Relaxed structures: Fd-3m NdMg2(110) on F-43m SiC(110)

1 cell of NdMg2(110) on 4 of SiC(110), with [1-10] along [1-10]; the film is strained by +0.5% and +0.5% in the plane and −0.4% along its normal. The learned potential PET-MAD placed the film on the substrate, for up to three pairs of terminations. DFT then relaxed up to 6 Å on each side of the interface, with the rest of the substrate held and the rest of the film rigid, and the same atoms of each slab alone.

The interface (48 C, 16 Mg, 8 Nd and 48 Si atoms), relaxed in r2SCAN+rVV10:
120
Lattice="6.1523 0 0 0 8.7007 0 0 0 43.2" pbc="T T F"
C 3.074 1.129 7.393
C 6.15 1.129 7.393
C 3.074 5.479 7.393
C 6.15 5.479 7.393
Si 1.534 1.952 7.63
Si 4.611 1.952 7.63
Si 1.534 6.303 7.63
Si 4.611 6.303 7.63
Si 3.075 0.003 8.862
Si 6.151 0.003 8.862
C 1.536 3.291 8.9
C 4.612 3.291 8.9
Si 3.075 4.353 8.862
Si 6.151 4.353 8.862
C 1.536 7.641 8.9
C 4.612 7.641 8.9
C 3.075 1.085 10.444
C 6.151 1.085 10.444
C 3.075 5.435 10.444
C 6.151 5.435 10.444
Si 1.537 2.173 10.47
Si 4.613 2.173 10.47
Si 1.537 6.523 10.47
Si 4.613 6.523 10.47
Si 3.075 0.003 11.985
Si 6.151 0.003 11.985
C 1.536 3.267 11.989
C 4.613 3.267 11.989
Si 3.075 4.353 11.985
Si 6.151 4.353 11.985
C 1.536 7.617 11.989
C 4.613 7.617 11.989
C 0 1.088 13.524
C 3.076 1.088 13.524
Si 1.538 2.175 13.524
Si 4.614 2.175 13.524
C 0 5.438 13.524
C 3.076 5.438 13.524
Si 1.538 6.526 13.524
Si 4.614 6.526 13.524
Si 0 0 15.062
Si 3.076 0 15.062
C 1.538 3.263 15.062
C 4.614 3.263 15.062
Si 0 4.35 15.062
Si 3.076 4.35 15.062
C 1.538 7.613 15.062
C 4.614 7.613 15.062
C 0 1.088 16.6
C 3.076 1.088 16.6
Si 1.538 2.175 16.6
Si 4.614 2.175 16.6
C 0 5.438 16.6
C 3.076 5.438 16.6
Si 1.538 6.526 16.6
Si 4.614 6.526 16.6
Si 0 0 18.138
Si 3.076 0 18.138
C 1.538 3.263 18.138
C 4.614 3.263 18.138
Si 0 4.35 18.138
Si 3.076 4.35 18.138
C 1.538 7.613 18.138
C 4.614 7.613 18.138
C 0 1.09 19.668
C 3.076 1.089 19.675
Si 1.537 2.178 19.681
Si 4.615 2.179 19.682
C 0 5.435 19.683
C 3.076 5.44 19.679
Si 1.537 6.525 19.678
Si 4.616 6.524 19.677
Si 0 0.003 21.2
C 1.543 3.272 21.226
C 4.609 3.272 21.227
Si 0 4.346 21.227
Si 3.076 4.356 21.222
C 1.533 7.605 21.22
C 4.619 7.604 21.219
Si 3.076 8.689 21.2
C 0 1.137 22.692
C 3.076 1.11 22.732
Si 1.537 2.195 22.776
Si 4.615 2.195 22.776
C 0 5.404 22.796
C 3.076 5.45 22.762
Si 1.529 6.513 22.776
Si 4.623 6.514 22.776
Si 3.075 8.572 24.122
Si 6.151 0.083 24.221
Si 0.001 4.206 24.321
Si 3.077 4.408 24.327
C 1.517 7.611 24.277
C 4.634 7.61 24.277
C 1.57 3.22 24.373
C 4.583 3.221 24.371
Mg 3.08 2.028 25.48
Mg 0.001 6.582 25.485
Nd 3.079 7.422 26.646
Nd 0.007 1.381 26.749
Mg 1.548 4.339 26.693
Mg 4.61 4.339 26.694
Mg 3.083 2.082 28.393
Mg 0.004 6.419 28.376
Nd 0.007 3.105 29.768
Mg 1.56 8.583 29.843
Mg 4.604 8.583 29.843
Nd 3.083 5.284 29.853
Mg 3.083 2.063 31.362
Mg 0.007 6.414 31.362
Mg 1.546 4.24 32.865
Mg 4.623 4.236 32.864
Nd 0.002 1.039 32.976
Nd 3.08 7.436 32.972
Mg 3.085 2.123 34.49
Mg 0.009 6.344 34.497
Nd 0.004 3.081 35.741
Nd 3.088 5.385 35.744
Mg 1.541 8.59 35.843
Mg 4.617 8.582 35.848

The strained slab of Fd-3m NdMg2(110) alone (16 Mg and 8 Nd atoms), relaxed in r2SCAN+rVV10:
24
Lattice="6.1523 0 0 0 8.7007 0 0 0 24" pbc="T T F"
Mg 3.089 1.751 6.77
Mg 0.011 6.646 6.771
Mg 1.55 4.198 8.13
Mg 4.626 4.199 8.13
Nd 0.012 0.965 8.42
Nd 3.087 7.433 8.421
Mg 3.088 2.044 9.762
Mg 0.012 6.353 9.762
Nd 0.013 3.177 11.23
Nd 3.089 5.22 11.232
Mg 1.549 8.55 11.342
Mg 4.626 8.549 11.342
Mg 3.089 2.023 12.799
Mg 0.013 6.374 12.799
Mg 1.552 4.199 14.302
Mg 4.629 4.196 14.301
Nd 0.007 0.999 14.413
Nd 3.086 7.396 14.41
Mg 3.091 2.083 15.928
Mg 0.015 6.304 15.934
Nd 0.009 3.041 17.179
Nd 3.093 5.345 17.182
Mg 1.547 8.549 17.28
Mg 4.622 8.542 17.285

The interface (48 C, 16 Mg, 8 Nd and 48 Si atoms), relaxed in r2SCAN+rVV10:
120
Lattice="6.1523 0 0 0 8.7007 0 0 0 43.2" pbc="T T F"
C 3.074 1.129 6.889
C 6.15 1.129 6.889
C 3.074 5.479 6.889
C 6.15 5.479 6.889
Si 1.534 1.952 7.127
Si 4.611 1.952 7.127
Si 1.534 6.303 7.127
Si 4.611 6.303 7.127
Si 3.075 0.003 8.358
Si 6.151 0.003 8.358
C 1.536 3.291 8.396
C 4.612 3.291 8.396
Si 3.075 4.353 8.358
Si 6.151 4.353 8.358
C 1.536 7.641 8.396
C 4.612 7.641 8.396
C 3.075 1.085 9.94
C 6.151 1.085 9.94
C 3.075 5.435 9.94
C 6.151 5.435 9.94
Si 1.537 2.173 9.967
Si 4.613 2.173 9.967
Si 1.537 6.523 9.967
Si 4.613 6.523 9.967
Si 3.075 0.003 11.481
Si 6.151 0.003 11.481
C 1.536 3.267 11.485
C 4.613 3.267 11.485
Si 3.075 4.353 11.481
Si 6.151 4.353 11.481
C 1.536 7.617 11.485
C 4.613 7.617 11.485
C 0 1.088 13.02
C 3.076 1.088 13.02
Si 1.538 2.175 13.02
Si 4.614 2.175 13.02
C 0 5.438 13.02
C 3.076 5.438 13.02
Si 1.538 6.526 13.02
Si 4.614 6.526 13.02
Si 0 0 14.558
Si 3.076 0 14.558
C 1.538 3.263 14.558
C 4.614 3.263 14.558
Si 0 4.35 14.558
Si 3.076 4.35 14.558
C 1.538 7.613 14.558
C 4.614 7.613 14.558
C 0 1.088 16.096
C 3.076 1.088 16.096
Si 1.538 2.175 16.096
Si 4.614 2.175 16.096
C 0 5.438 16.096
C 3.076 5.438 16.096
Si 1.538 6.526 16.096
Si 4.614 6.526 16.096
Si 0 0 17.634
Si 3.076 0 17.634
C 1.538 3.263 17.634
C 4.614 3.263 17.634
Si 0 4.35 17.634
Si 3.076 4.35 17.634
C 1.538 7.613 17.634
C 4.614 7.613 17.634
C 3.079 1.089 19.173
C 6.15 1.09 19.173
Si 1.538 2.171 19.173
Si 4.614 2.177 19.178
C 0.002 5.439 19.172
C 3.074 5.438 19.173
Si 1.539 6.531 19.173
Si 4.614 6.525 19.173
Si 3.084 0.003 20.713
Si 6.145 0.005 20.713
C 1.538 3.247 20.717
C 4.615 3.271 20.72
Si 0.008 4.342 20.704
Si 3.068 4.341 20.704
C 1.537 7.627 20.706
C 4.615 7.607 20.713
C 0.014 5.441 22.233
C 3.062 5.44 22.233
Si 1.538 6.541 22.248
C 3.095 1.103 22.259
C 6.134 1.105 22.26
Si 1.539 2.156 22.271
Si 4.614 2.214 22.286
Si 4.614 6.508 22.253
C 1.538 7.615 23.744
Si 3.119 8.621 23.746
Si 6.109 8.622 23.745
C 1.538 3.21 23.821
Si 0.066 4.335 23.752
Si 3.01 4.335 23.752
C 4.614 7.543 23.785
C 4.614 3.314 23.868
Mg 3.076 2.241 25.32
Mg 6.15 2.24 25.319
Nd 4.613 5.838 25.642
Nd 1.536 7.968 26.083
Mg 1.535 4.574 26.77
Mg 4.611 0.357 27.19
Nd 4.609 3.506 28.614
Nd 1.535 1.501 28.715
Mg 6.114 6.773 28.749
Mg 3.106 6.773 28.75
Mg 1.533 4.652 30.111
Mg 4.609 0.321 30.181
Mg 3.072 2.501 31.684
Mg 6.149 2.497 31.684
Nd 4.611 5.757 31.71
Nd 1.528 7.945 31.706
Mg 4.61 0.34 33.219
Mg 1.533 4.654 33.223
Nd 1.536 1.428 34.741
Nd 4.604 3.569 34.737
Mg 3.067 6.85 34.773
Mg 6.143 6.844 34.775
Mg 4.612 0.463 36.232
Mg 1.531 4.53 36.237

The strained slab of Fd-3m NdMg2(110) alone (16 Mg and 8 Nd atoms), relaxed in r2SCAN+rVV10:
24
Lattice="6.1523 0 0 0 8.7007 0 0 0 24" pbc="T T F"
Mg 3.066 2.431 6.768
Mg 6.142 2.432 6.769
Nd 4.604 5.623 6.919
Nd 1.527 7.942 6.923
Mg 4.604 0.196 8.097
Mg 1.528 4.666 8.098
Nd 1.53 1.391 9.681
Nd 4.604 3.47 9.686
Mg 3.066 6.78 9.731
Mg 6.141 6.78 9.731
Mg 4.604 0.261 11.203
Mg 1.528 4.603 11.205
Mg 3.068 2.433 12.729
Mg 6.145 2.43 12.729
Nd 4.607 5.689 12.755
Nd 1.524 7.878 12.751
Mg 4.606 0.273 14.264
Mg 1.528 4.587 14.268
Nd 1.532 1.361 15.785
Nd 4.6 3.502 15.782
Mg 3.063 6.782 15.817
Mg 6.139 6.777 15.819
Mg 4.607 0.396 17.277
Mg 1.527 4.463 17.281

The interface (48 C, 16 Mg, 8 Nd and 48 Si atoms), relaxed in r2SCAN+rVV10:
120
Lattice="6.1523 0 0 0 8.7007 0 0 0 43.2" pbc="T T F"
C 3.074 1.129 6.782
C 6.15 1.129 6.782
C 3.074 5.479 6.782
C 6.15 5.479 6.782
Si 1.534 1.952 7.02
Si 4.611 1.952 7.02
Si 1.534 6.303 7.02
Si 4.611 6.303 7.02
Si 3.075 0.003 8.251
Si 6.151 0.003 8.251
C 1.536 3.291 8.289
C 4.612 3.291 8.289
Si 3.075 4.353 8.251
Si 6.151 4.353 8.251
C 1.536 7.641 8.289
C 4.612 7.641 8.289
C 3.075 1.085 9.834
C 6.151 1.085 9.834
C 3.075 5.435 9.834
C 6.151 5.435 9.834
Si 1.537 2.173 9.86
Si 4.613 2.173 9.86
Si 1.537 6.523 9.86
Si 4.613 6.523 9.86
Si 3.075 0.003 11.374
Si 6.151 0.003 11.374
C 1.536 3.267 11.378
C 4.613 3.267 11.378
Si 3.075 4.353 11.374
Si 6.151 4.353 11.374
C 1.536 7.617 11.378
C 4.613 7.617 11.378
C 0 1.088 12.913
C 3.076 1.088 12.913
Si 1.538 2.175 12.913
Si 4.614 2.175 12.913
C 0 5.438 12.913
C 3.076 5.438 12.913
Si 1.538 6.526 12.913
Si 4.614 6.526 12.913
Si 0 0 14.451
Si 3.076 0 14.451
C 1.538 3.263 14.451
C 4.614 3.263 14.451
Si 0 4.35 14.451
Si 3.076 4.35 14.451
C 1.538 7.613 14.451
C 4.614 7.613 14.451
C 0 1.088 15.989
C 3.076 1.088 15.989
Si 1.538 2.175 15.989
Si 4.614 2.175 15.989
C 0 5.438 15.989
C 3.076 5.438 15.989
Si 1.538 6.526 15.989
Si 4.614 6.526 15.989
Si 0 0 17.527
Si 3.076 0 17.527
C 1.538 3.263 17.527
C 4.614 3.263 17.527
Si 0 4.35 17.527
Si 3.076 4.35 17.527
C 1.538 7.613 17.527
C 4.614 7.613 17.527
C 3.077 1.091 19.057
C 6.152 1.091 19.057
Si 1.538 2.18 19.068
Si 4.615 2.182 19.071
C 0.001 5.438 19.07
C 3.075 5.438 19.07
Si 1.538 6.523 19.072
Si 4.614 6.521 19.066
C 1.539 3.27 20.605
C 4.615 3.284 20.615
Si 0.008 4.361 20.62
Si 3.069 4.361 20.621
C 1.538 7.609 20.623
C 4.615 7.597 20.608
Si 3.082 8.693 20.58
Si 6.147 8.693 20.58
C 3.08 1.108 22.083
C 6.149 1.108 22.083
Si 1.539 2.192 22.153
Si 4.615 2.21 22.156
C 0.009 5.437 22.183
C 3.068 5.437 22.183
Si 1.539 6.526 22.188
Si 4.615 6.504 22.17
Si 3.086 8.675 23.56
Si 6.144 8.675 23.56
C 1.539 3.195 23.716
C 4.615 3.243 23.743
Si 0.034 4.287 23.73
Si 3.043 4.287 23.731
C 4.615 7.596 23.691
C 1.539 7.646 23.771
Mg 4.615 1.434 24.97
Mg 0.003 6.706 25.281
Mg 3.077 6.707 25.281
Nd 1.54 1.547 25.626
Nd 4.617 4.078 26.275
Mg 1.542 4.848 27.325
Mg 4.62 0.218 27.442
Mg 0.039 2.513 28.844
Mg 3.047 2.511 28.844
Nd 1.545 7.927 28.837
Nd 4.62 5.948 28.907
Mg 4.62 0.375 30.358
Mg 1.544 4.726 30.358
Nd 4.615 3.655 31.915
Mg 0.001 6.923 31.893
Mg 3.091 6.916 31.895
Nd 1.54 1.42 31.993
Mg 1.542 4.796 33.411
Mg 4.62 0.378 33.526
Nd 1.541 8.045 34.847
Mg 3.071 2.642 34.948
Nd 4.62 5.849 34.928
Mg 0 2.645 34.953
Mg 1.538 4.96 36.394

The strained slab of Fd-3m NdMg2(110) alone (16 Mg and 8 Nd atoms), relaxed in r2SCAN+rVV10:
24
Lattice="6.1523 0 0 0 8.7007 0 0 0 25.6" pbc="T T F"
Mg 4.625 0.552 6.811
Mg 0.009 6.915 8.202
Mg 3.09 6.915 8.203
Nd 1.549 1.433 8.315
Nd 4.625 3.66 8.45
Mg 1.549 4.738 9.679
Mg 4.625 0.418 9.782
Nd 1.55 8.027 11.201
Mg 0.028 2.57 11.291
Mg 3.07 2.57 11.291
Nd 4.627 5.848 11.251
Mg 4.626 0.385 12.774
Mg 1.55 4.736 12.774
Nd 4.621 3.665 14.331
Mg 0.007 6.933 14.309
Mg 3.097 6.926 14.311
Nd 1.546 1.429 14.409
Mg 1.548 4.806 15.828
Mg 4.626 0.388 15.943
Nd 4.626 5.859 17.344
Nd 1.547 8.055 17.264
Mg 0.006 2.655 17.369
Mg 3.078 2.652 17.365
Mg 1.544 4.97 18.811
